Relaxed surfaces of Sr6Fe4PbO10Br4Cl2 (P-4m2)

Miller indices refer to the conventional cell with roughly a = 5.6 Å, c = 16.4 Å. A slab's termination, or an adsorbate's site, needn't be the most stable one. Unless it was free, the lattice is the bulk crystal's, which may come from another functional.

A (001) slab (4 Br, 2 Cl, 4 Fe, 10 O, 1 Pb and 6 Sr atoms), relaxed in r2SCAN+U with the first 12 atoms held:
27
Lattice="5.602 0 0 0 5.602 0 0 0 29.3904" pbc="T T F"
Sr 0 2.801 12.819
Sr 2.801 0 12.869
O 1.395 1.4 14.426
O 4.207 1.4 14.426
O 1.395 4.202 14.426
O 4.207 4.202 14.426
Fe 0 0 14.689
Fe 2.801 2.801 14.673
Sr 0 2.801 16.533
O 0 0 16.559
Sr 2.801 0 16.584
O 2.801 2.801 16.559
Pb 0 0 8.47
Cl 2.801 0 8.84
Cl 0 2.801 8.902
Br 0 0 11.439
Br 2.801 2.801 11.522
Fe 0 0 18.438
Fe 2.801 2.801 18.436
O 1.402 1.398 18.69
O 4.2 1.398 18.69
O 1.402 4.204 18.69
O 4.2 4.204 18.69
Sr 2.801 0 20.275
Sr 0 2.801 20.264
Br 0 0 21.7
Br 2.801 2.801 21.7
